Relaxed structures from a DFT study of hexafluoroacetylacetone (enol) adsorbed on Si(100)-(2×1), with one OH and one H on each dimer, and every OH on the same side of the row

They can include metastable forms and reference structures, such as a clean host or a free molecule. Learned potentials proposed many of the starting structures, and made any amorphous part.

A slab (C5F6H26O6Si56), relaxed in r2SCAN+rVV10 with the first 32 atoms held:
99
Lattice="10.8715 0 0 0 10.8715 0 0 0 32" pbc="T T F"
H 0.806 0.806 5.006
H 6.239 0.804 5
H 1.912 1.912 5.006
H 7.35 1.914 5
H 3.524 3.524 5.006
H 8.957 3.522 5
H 4.63 4.63 5.006
H 10.068 4.632 5
H 0.804 6.239 5
H 6.242 6.242 5.006
H 7.348 7.348 5.006
H 1.914 7.35 5
H 3.522 8.957 5
H 8.959 8.959 5.006
H 4.632 10.068 5
H 10.066 10.066 5.006
Si 0 0 5.928
Si 5.436 0 5.928
Si 2.718 2.718 5.928
Si 8.154 2.718 5.928
Si 0 5.436 5.928
Si 5.436 5.436 5.928
Si 2.718 8.154 5.928
Si 8.154 8.154 5.928
Si 4.077 1.359 7.287
Si 9.513 1.359 7.287
Si 1.359 4.077 7.287
Si 6.795 4.077 7.287
Si 4.077 6.795 7.287
Si 9.513 6.795 7.287
Si 1.359 9.513 7.287
Si 6.795 9.513 7.287
Si 8.13 0.021 8.644
Si 5.451 2.693 8.644
Si 10.852 2.742 8.644
Si 8.183 5.417 8.642
Si 2.694 5.457 8.645
Si 0.018 8.127 8.644
Si 5.414 8.179 8.641
Si 2.741 10.857 8.645
Si 1.364 1.369 9.929
Si 4.063 4.067 9.925
Si 6.805 6.805 9.914
Si 9.505 9.504 9.921
Si 6.789 1.355 10.077
Si 9.524 4.083 10.081
Si 1.353 6.788 10.082
Si 4.079 9.518 10.077
Si 5.463 5.414 11.204
Si 0.019 10.847 11.22
Si 2.706 2.727 11.28
Si 8.152 8.153 11.262
Si 8.161 2.715 11.455
Si 0.009 5.429 11.504
Si 2.717 8.153 11.46
Si 5.439 10.866 11.488
Si 9.585 1.266 12.668
Si 4.008 1.421 12.737
Si 6.743 4.143 12.707
Si 4.161 6.707 12.654
Si 9.446 6.865 12.74
Si 1.295 9.571 12.727
Si 1.415 4.006 12.805
Si 6.858 9.442 12.763
Si 2.209 0.497 13.942
Si 4.952 3.223 13.913
Si 3.265 4.952 13.94
Si 7.65 5.932 13.941
Si 5.909 7.616 13.931
Si 10.369 8.663 13.948
Si 0.451 2.167 13.964
Si 8.664 10.389 13.952
H 2.569 0.11 15.343
H 5.353 2.885 15.309
H 7.997 5.555 15.345
H 10.745 8.298 15.348
O 10.689 2.407 15.476
O 2.959 5.473 15.499
O 5.276 7.909 15.452
O 8.215 10.864 15.479
H 3.464 6.255 15.757
H 8.752 0.699 15.858
H 5.785 8.484 16.032
H 0.468 2.665 16.15
O 2.116 2.8 17.011
H 3.38 1.729 17.059
F 0.636 5.022 17.199
O 4.311 1.558 17.387
F 6.976 2.349 17.456
C 2.604 3.758 17.63
C 4.704 2.664 17.963
C 1.658 4.902 18.035
C 3.942 3.785 18.117
F 2.286 6.079 18.142
C 6.132 2.567 18.471
H 4.337 4.654 18.617
F 6.506 3.688 19.094
F 6.25 1.548 19.332
F 1.164 4.599 19.256

A slab (C5F6H26O6Si56), relaxed in r2SCAN+rVV10 with the first 32 atoms held:
99
Lattice="10.8715 0 0 0 10.8715 0 0 0 32" pbc="T T F"
H 0.806 0.806 5.006
H 6.239 0.804 5
H 1.912 1.912 5.006
H 7.35 1.914 5
H 3.524 3.524 5.006
H 8.957 3.522 5
H 4.63 4.63 5.006
H 10.068 4.632 5
H 0.804 6.239 5
H 6.242 6.242 5.006
H 7.348 7.348 5.006
H 1.914 7.35 5
H 3.522 8.957 5
H 8.959 8.959 5.006
H 4.632 10.068 5
H 10.066 10.066 5.006
Si 0 0 5.928
Si 5.436 0 5.928
Si 2.718 2.718 5.928
Si 8.154 2.718 5.928
Si 0 5.436 5.928
Si 5.436 5.436 5.928
Si 2.718 8.154 5.928
Si 8.154 8.154 5.928
Si 4.077 1.359 7.287
Si 9.513 1.359 7.287
Si 1.359 4.077 7.287
Si 6.795 4.077 7.287
Si 4.077 6.795 7.287
Si 9.513 6.795 7.287
Si 1.359 9.513 7.287
Si 6.795 9.513 7.287
Si 2.733 -0.001 8.631
Si 8.127 0.025 8.636
Si 5.438 2.706 8.649
Si 2.699 5.447 8.645
Si 0.036 8.105 8.639
Si 5.419 8.174 8.64
Si 10.851 2.749 8.652
Si 8.181 5.419 8.659
Si 1.369 1.377 9.931
Si 6.779 6.788 9.943
Si 9.509 9.487 9.877
Si 4.036 4.056 9.958
Si 4.086 9.543 10.037
Si 6.792 1.378 10.062
Si 9.545 4.104 10.107
Si 1.372 6.762 10.092
Si 8.187 8.131 11.232
Si 0.006 10.836 11.17
Si 2.701 2.703 11.332
Si 5.414 5.401 11.265
Si 8.144 2.748 11.45
Si 2.729 8.184 11.407
Si 5.435 0.016 11.451
Si 0.061 5.413 11.574
Si 9.552 1.251 12.594
Si 4.255 6.891 12.652
Si 6.909 9.49 12.661
Si 1.288 9.565 12.662
Si 4.03 1.401 12.765
Si 6.727 4.156 12.752
Si 9.48 6.879 12.752
Si 1.377 3.881 12.909
Si 2.222 0.416 13.918
Si 0.407 1.996 13.941
Si 7.684 5.954 13.94
O 3.359 6.112 13.894
Si 6.058 7.731 13.908
Si 10.353 8.73 13.914
Si 8.652 10.42 13.881
Si 5.044 3.128 14.034
Si 3.02 4.312 14.578
H 3.387 6.634 14.759
H 5.601 2.599 15.314
H 10.684 8.509 15.347
H 2.54 10.807 15.29
O 8.17 0.014 15.4
H 8.011 5.601 15.354
O 10.593 2.095 15.458
F 0.817 6.368 15.476
O 5.553 8.084 15.462
O 2.708 2.787 15.615
H 8.756 0.668 15.804
H 5.914 8.884 15.857
H 0.329 2.356 16.158
C 2.747 5.27 16.299
O 3.38 6.562 16.333
C 1.276 5.626 16.504
H 4.324 6.49 16.532
F 0.499 4.529 16.563
C 3.076 3.026 16.875
F 4.241 0.995 17.17
C 3.183 4.286 17.325
F 1.064 6.322 17.627
C 3.308 1.797 17.707
F 2.17 1.074 17.799
H 3.429 4.551 18.343
F 3.695 2.104 18.951

A slab (C5F6H26O6Si56), relaxed in r2SCAN+rVV10 with the first 32 atoms held:
99
Lattice="10.8715 0 0 0 10.8715 0 0 0 32" pbc="T T F"
H 0.806 0.806 5.006
H 6.239 0.804 5
H 1.912 1.912 5.006
H 7.35 1.914 5
H 3.524 3.524 5.006
H 8.957 3.522 5
H 4.63 4.63 5.006
H 10.068 4.632 5
H 0.804 6.239 5
H 6.242 6.242 5.006
H 7.348 7.348 5.006
H 1.914 7.35 5
H 3.522 8.957 5
H 8.959 8.959 5.006
H 4.632 10.068 5
H 10.066 10.066 5.006
Si 0 0 5.928
Si 5.436 0 5.928
Si 2.718 2.718 5.928
Si 8.154 2.718 5.928
Si 0 5.436 5.928
Si 5.436 5.436 5.928
Si 2.718 8.154 5.928
Si 8.154 8.154 5.928
Si 4.077 1.359 7.287
Si 9.513 1.359 7.287
Si 1.359 4.077 7.287
Si 6.795 4.077 7.287
Si 4.077 6.795 7.287
Si 9.513 6.795 7.287
Si 1.359 9.513 7.287
Si 6.795 9.513 7.287
Si 8.13 0.021 8.644
Si 5.451 2.693 8.644
Si 10.852 2.742 8.644
Si 8.183 5.417 8.642
Si 2.694 5.457 8.645
Si 0.018 8.126 8.644
Si 5.414 8.179 8.642
Si 2.742 10.857 8.645
Si 1.365 1.369 9.929
Si 4.063 4.066 9.925
Si 6.805 6.805 9.914
Si 9.505 9.504 9.921
Si 6.789 1.356 10.077
Si 9.524 4.084 10.081
Si 1.353 6.788 10.082
Si 4.08 9.518 10.077
Si 5.463 5.414 11.204
Si 0.02 10.846 11.219
Si 2.706 2.727 11.281
Si 8.152 8.153 11.263
Si 8.162 2.714 11.455
Si 0.009 5.429 11.504
Si 2.718 8.153 11.46
Si 5.439 10.866 11.488
Si 9.586 1.267 12.667
Si 4.009 1.421 12.738
Si 6.744 4.143 12.707
Si 4.162 6.707 12.653
Si 9.447 6.865 12.741
Si 1.295 9.571 12.728
Si 1.416 4.006 12.806
Si 6.859 9.443 12.763
Si 2.21 0.497 13.943
Si 4.953 3.223 13.914
Si 3.266 4.952 13.94
Si 7.65 5.932 13.941
Si 5.909 7.616 13.931
Si 10.369 8.663 13.948
Si 0.452 2.167 13.964
Si 8.665 10.39 13.952
H 2.57 0.111 15.344
H 5.354 2.883 15.309
H 7.996 5.555 15.346
H 10.745 8.299 15.349
O 10.688 2.405 15.476
O 2.96 5.475 15.498
O 5.275 7.908 15.452
O 8.217 10.866 15.478
H 3.466 6.258 15.754
H 8.754 0.701 15.857
H 5.784 8.482 16.033
H 0.464 2.664 16.153
O 2.105 2.806 17.026
H 3.371 1.736 17.081
F 0.633 5.038 17.178
O 4.304 1.572 17.406
F 6.963 2.299 17.481
C 2.594 3.772 17.631
C 4.697 2.685 17.968
C 1.646 4.92 18.024
C 3.934 3.805 18.112
F 2.275 6.096 18.134
C 6.125 2.596 18.479
H 4.33 4.681 18.599
F 6.517 3.748 19.03
F 1.139 4.621 19.241
F 6.224 1.633 19.404

A slab (C5F6H26O6Si56), relaxed in r2SCAN+rVV10 with the first 32 atoms held:
99
Lattice="10.8715 0 0 0 10.8715 0 0 0 32" pbc="T T F"
H 0.806 0.806 5.006
H 6.239 0.804 5
H 1.912 1.912 5.006
H 7.35 1.914 5
H 3.524 3.524 5.006
H 8.957 3.522 5
H 4.63 4.63 5.006
H 10.068 4.632 5
H 0.804 6.239 5
H 6.242 6.242 5.006
H 7.348 7.348 5.006
H 1.914 7.35 5
H 3.522 8.957 5
H 8.959 8.959 5.006
H 4.632 10.068 5
H 10.066 10.066 5.006
Si 0 0 5.928
Si 5.436 0 5.928
Si 2.718 2.718 5.928
Si 8.154 2.718 5.928
Si 0 5.436 5.928
Si 5.436 5.436 5.928
Si 2.718 8.154 5.928
Si 8.154 8.154 5.928
Si 4.077 1.359 7.287
Si 9.513 1.359 7.287
Si 1.359 4.077 7.287
Si 6.795 4.077 7.287
Si 4.077 6.795 7.287
Si 9.513 6.795 7.287
Si 1.359 9.513 7.287
Si 6.795 9.513 7.287
Si 8.13 0.024 8.644
Si 5.455 2.693 8.644
Si 10.85 2.74 8.645
Si 8.181 5.415 8.643
Si 2.695 5.457 8.644
Si 0.019 8.129 8.643
Si 5.412 8.178 8.642
Si 2.74 10.856 8.645
Si 1.361 1.364 9.929
Si 4.067 4.068 9.924
Si 6.798 6.798 9.914
Si 9.508 9.509 9.921
Si 6.793 1.36 10.081
Si 9.516 4.076 10.081
Si 1.355 6.791 10.078
Si 4.081 9.52 10.078
Si 5.46 5.41 11.218
Si 8.148 8.154 11.247
Si 0.016 10.85 11.232
Si 2.715 2.718 11.268
Si 5.439 0.002 11.487
Si 8.161 2.712 11.475
Si 0.006 5.428 11.486
Si 2.719 8.155 11.46
Si 9.596 1.272 12.698
Si 4.009 1.426 12.742
Si 6.736 4.139 12.731
Si 4.163 6.716 12.663
Si 9.442 6.861 12.716
Si 6.863 9.445 12.748
Si 1.304 9.573 12.731
Si 1.42 4.005 12.773
Si 4.941 3.222 13.949
Si 3.251 4.954 13.925
Si 7.649 5.946 13.934
Si 5.915 7.633 13.933
Si 10.369 8.65 13.921
Si 2.22 0.494 13.955
Si 0.483 2.184 13.971
Si 8.667 10.373 13.954
H 8.009 5.597 15.34
H 10.717 8.247 15.314
H 2.591 0.116 15.35
H 5.3 2.874 15.356
O 5.294 7.937 15.445
O 10.778 2.471 15.496
O 2.85 5.473 15.476
O 8.193 10.786 15.491
H 3.263 6.296 15.775
H 8.772 0.53 15.955
H 0.201 3.255 15.976
H 5.779 8.534 16.023
H 1.514 5.456 16.406
O 0.698 5.04 16.826
O 2.173 7.593 16.984
F 9.121 4.177 17.24
F 0.12 10.036 17.389
C 10.818 5.781 17.607
C 1.185 7.92 17.615
C 0.078 7.078 17.98
F 2.215 10.043 17.951
C 1.07 9.391 18.096
C 9.682 4.943 18.181
H 10.179 7.489 18.615
F 8.727 5.695 18.733
F 10.169 4.126 19.131
F 0.711 9.447 19.392

A slab (C5F6H26O6Si56), relaxed in r2SCAN+rVV10 with the first 32 atoms held:
99
Lattice="10.8715 0 0 0 10.8715 0 0 0 32" pbc="T T F"
H 0.806 0.806 5.006
H 6.239 0.804 5
H 1.912 1.912 5.006
H 7.35 1.914 5
H 3.524 3.524 5.006
H 8.957 3.522 5
H 4.63 4.63 5.006
H 10.068 4.632 5
H 0.804 6.239 5
H 6.242 6.242 5.006
H 7.348 7.348 5.006
H 1.914 7.35 5
H 3.522 8.957 5
H 8.959 8.959 5.006
H 4.632 10.068 5
H 10.066 10.066 5.006
Si 0 0 5.928
Si 5.436 0 5.928
Si 2.718 2.718 5.928
Si 8.154 2.718 5.928
Si 0 5.436 5.928
Si 5.436 5.436 5.928
Si 2.718 8.154 5.928
Si 8.154 8.154 5.928
Si 4.077 1.359 7.287
Si 9.513 1.359 7.287
Si 1.359 4.077 7.287
Si 6.795 4.077 7.287
Si 4.077 6.795 7.287
Si 9.513 6.795 7.287
Si 1.359 9.513 7.287
Si 6.795 9.513 7.287
Si 8.129 0.025 8.648
Si 5.467 2.689 8.642
Si 10.857 2.721 8.639
Si 8.167 5.425 8.641
Si 2.695 5.462 8.64
Si 0.016 8.143 8.646
Si 5.418 8.177 8.647
Si 2.735 10.85 8.648
Si 1.347 1.337 9.946
Si 4.081 4.071 9.902
Si 6.8 6.81 9.944
Si 9.51 9.525 9.938
Si 9.502 4.058 10.036
Si 6.798 1.352 10.094
Si 1.36 6.811 10.069
Si 4.088 9.524 10.076
Si 2.75 2.689 11.218
Si 5.43 5.428 11.229
Si 8.176 8.167 11.278
Si 10.843 10.868 11.301
Si 0.004 5.397 11.402
Si 8.165 2.724 11.471
Si 2.72 8.181 11.469
Si 5.449 10.858 11.502
Si 1.447 4.002 12.644
Si 4.018 1.424 12.742
Si 6.709 4.133 12.71
Si 4.133 6.725 12.7
Si 9.438 6.772 12.669
Si 9.605 1.351 12.773
Si 6.87 9.416 12.78
Si 1.314 9.619 12.757
Si 4.911 3.242 13.933
Si 3.191 4.933 13.903
Si 7.635 5.908 13.928
Si 2.216 0.557 13.979
Si 0.532 2.303 13.985
Si 5.903 7.608 13.962
Si 10.85 8.105 13.963
Si 8.211 10.856 14.092
H 0.978 7.175 14.571
O 7.007 0.924 14.738
H 8.004 5.532 15.326
H 2.601 0.181 15.371
H 7.252 1.599 15.378
H 5.239 2.947 15.36
O 2.588 5.248 15.425
O 0.173 2.936 15.471
O 5.297 7.89 15.481
C 9.841 8.706 15.541
H 9.004 8.003 15.604
C 9.333 10.164 15.599
O 10.409 0.205 15.679
H 0.678 3.726 15.7
H 3.111 5.816 16.001
H 5.801 8.458 16.07
H 0.211 10.694 16.277
F 10.374 6.033 16.383
C 10.847 8.393 16.598
F 7.331 9.621 16.79
C 8.502 10.31 16.892
O 0.848 9.143 16.985
F 8.201 0.713 17.166
C 10.771 6.983 17.249
F 1.071 6.621 17.761
F 9.123 9.828 17.983
F 9.866 7.024 18.24

A slab (C5F6H26O6Si56), relaxed in r2SCAN+rVV10 with the first 32 atoms held:
99
Lattice="10.8715 0 0 0 10.8715 0 0 0 32" pbc="T T F"
H 0.806 0.806 5.006
H 6.239 0.804 5
H 1.912 1.912 5.006
H 7.35 1.914 5
H 3.524 3.524 5.006
H 8.957 3.522 5
H 4.63 4.63 5.006
H 10.068 4.632 5
H 0.804 6.239 5
H 6.242 6.242 5.006
H 7.348 7.348 5.006
H 1.914 7.35 5
H 3.522 8.957 5
H 8.959 8.959 5.006
H 4.632 10.068 5
H 10.066 10.066 5.006
Si 0 0 5.928
Si 5.436 0 5.928
Si 2.718 2.718 5.928
Si 8.154 2.718 5.928
Si 0 5.436 5.928
Si 5.436 5.436 5.928
Si 2.718 8.154 5.928
Si 8.154 8.154 5.928
Si 4.077 1.359 7.287
Si 9.513 1.359 7.287
Si 1.359 4.077 7.287
Si 6.795 4.077 7.287
Si 4.077 6.795 7.287
Si 9.513 6.795 7.287
Si 1.359 9.513 7.287
Si 6.795 9.513 7.287
Si 8.124 0.032 8.636
Si 5.451 2.707 8.648
Si 10.861 2.736 8.645
Si 8.159 5.419 8.641
Si 2.701 5.456 8.646
Si 0.034 8.126 8.638
Si 5.416 8.165 8.648
Si 2.736 10.854 8.648
Si 1.378 1.374 9.949
Si 4.077 4.086 9.946
Si 9.517 9.518 9.884
Si 9.505 4.079 10.047
Si 6.771 6.773 9.952
Si 6.788 1.371 10.076
Si 1.375 6.79 10.082
Si 4.07 9.5 10.068
Si 8.172 8.153 11.195
Si 0.002 10.858 11.217
Si 2.744 2.735 11.296
Si 5.414 5.417 11.32
Si 10.862 5.424 11.438
Si 5.423 10.868 11.448
Si 8.165 2.731 11.461
Si 2.741 8.137 11.494
Si 9.575 1.274 12.692
Si 1.367 3.988 12.725
Si 9.467 6.884 12.675
Si 6.878 9.446 12.652
Si 1.29 9.577 12.696
Si 4.016 1.402 12.756
Si 6.779 4.165 12.762
Si 4.168 6.74 12.821
Si 2.198 0.471 13.942
Si 7.716 5.989 13.937
Si 10.367 8.677 13.907
Si 8.638 10.358 13.907
Si 0.453 2.173 13.967
Si 5.998 7.717 13.97
Si 5.45 2.732 14.079
Si 2.734 5.333 14.08
H 6.378 1.782 14.756
O 1.798 6.374 14.948
H 0.867 6.174 15.08
O 3.364 4.348 15.278
H 8.189 5.636 15.306
H 10.685 8.323 15.323
H 2.545 10.848 15.3
O 8.085 10.682 15.446
O 10.695 2.509 15.459
O 5.601 8.274 15.475
C 4.457 3.492 15.6
H 6.186 8.953 15.831
H 8.633 0.393 15.982
F 5.661 5.508 15.983
H 0.433 2.75 16.175
C 3.966 2.319 16.407
H 4.6 1.446 16.465
C 5.348 4.326 16.535
H 2.267 4.049 16.675
F 6.49 3.684 16.827
C 2.836 2.314 17.12
O 1.925 3.309 17.217
F 1.182 0.711 17.592
F 4.727 4.604 17.693
F 3.252 0.106 17.848
C 2.41 1.136 17.958
F 2.336 1.477 19.252

A slab (C5F6H26O6Si56), relaxed in r2SCAN+rVV10 with the first 32 atoms held:
99
Lattice="10.8715 0 0 0 10.8715 0 0 0 32" pbc="T T F"
H 0.806 0.806 5.006
H 6.239 0.804 5
H 1.912 1.912 5.006
H 7.35 1.914 5
H 3.524 3.524 5.006
H 8.957 3.522 5
H 4.63 4.63 5.006
H 10.068 4.632 5
H 0.804 6.239 5
H 6.242 6.242 5.006
H 7.348 7.348 5.006
H 1.914 7.35 5
H 3.522 8.957 5
H 8.959 8.959 5.006
H 4.632 10.068 5
H 10.066 10.066 5.006
Si 0 0 5.928
Si 5.436 0 5.928
Si 2.718 2.718 5.928
Si 8.154 2.718 5.928
Si 0 5.436 5.928
Si 5.436 5.436 5.928
Si 2.718 8.154 5.928
Si 8.154 8.154 5.928
Si 4.077 1.359 7.287
Si 9.513 1.359 7.287
Si 1.359 4.077 7.287
Si 6.795 4.077 7.287
Si 4.077 6.795 7.287
Si 9.513 6.795 7.287
Si 1.359 9.513 7.287
Si 6.795 9.513 7.287
Si 8.123 0.029 8.637
Si 5.451 2.695 8.645
Si 10.861 2.739 8.649
Si 8.173 5.422 8.647
Si 2.697 5.452 8.643
Si 0.022 8.123 8.64
Si 5.419 8.166 8.646
Si 2.738 10.867 8.643
Si 4.066 4.067 9.933
Si 9.499 9.507 9.895
Si 1.383 1.383 9.952
Si 6.786 6.783 9.951
Si 6.786 1.362 10.08
Si 9.524 4.087 10.067
Si 1.357 6.778 10.076
Si 4.082 9.524 10.051
Si 8.152 8.164 11.244
Si 0.007 10.85 11.193
Si 2.736 2.746 11.321
Si 5.428 5.391 11.268
Si 8.16 2.734 11.448
Si 2.727 8.16 11.425
Si 0.009 5.42 11.495
Si 5.433 10.859 11.475
Si 9.577 1.27 12.645
Si 4.163 6.759 12.675
Si 9.446 6.872 12.707
Si 1.273 9.548 12.672
Si 6.871 9.456 12.748
Si 3.998 1.385 12.759
Si 1.409 3.997 12.821
Si 6.752 4.14 12.753
Si 2.181 0.429 13.919
Si 0.448 2.131 13.946
Si 7.673 5.962 13.944
Si 10.358 8.663 13.919
Si 8.677 10.395 13.934
Si 5.927 7.659 13.953
Si 5.418 2.72 14.086
Si 2.829 5.429 14.076
H 6.368 1.796 14.77
O 1.784 6.398 14.906
H 2.115 7.243 15.226
O 3.769 4.791 15.3
H 8.154 5.615 15.307
H 10.714 8.346 15.333
H 2.518 10.846 15.298
O 5.274 8.028 15.427
O 10.66 2.362 15.461
O 8.287 10.865 15.477
C 4.654 3.716 15.608
H 8.871 0.666 15.847
F 2.637 2.496 15.991
H 0.377 2.7 16.142
H 5.856 8.145 16.185
H 6.77 3.711 16.325
C 5.828 4.235 16.4
C 3.84 2.805 16.54
F 4.474 1.658 16.802
H 3.999 5.821 16.866
C 5.755 5.281 17.233
O 4.697 6.052 17.505
F 7.294 7.026 17.584
F 3.555 3.394 17.712
F 8.028 4.999 17.84
C 6.955 5.778 18
F 6.694 5.864 19.308

The free adsorbate (C5F6H2O2), relaxed in r2SCAN+rVV10:
15
C5F6H2O2
O -1.683 -0.695 -1.002
C -1.22 0.251 -0.357
C 0.109 0.297 0.16
C 0.907 -0.784 -0.073
O 0.536 -1.846 -0.736
C 2.338 -0.873 0.425
F 2.7 0.239 1.072
F 3.178 -1.054 -0.601
F 2.475 -1.909 1.261
C -2.142 1.447 -0.049
F -1.481 2.609 -0.187
F -3.203 1.467 -0.843
F -2.562 1.367 1.226
H 0.472 1.148 0.712
H -0.423 -1.667 -1.008
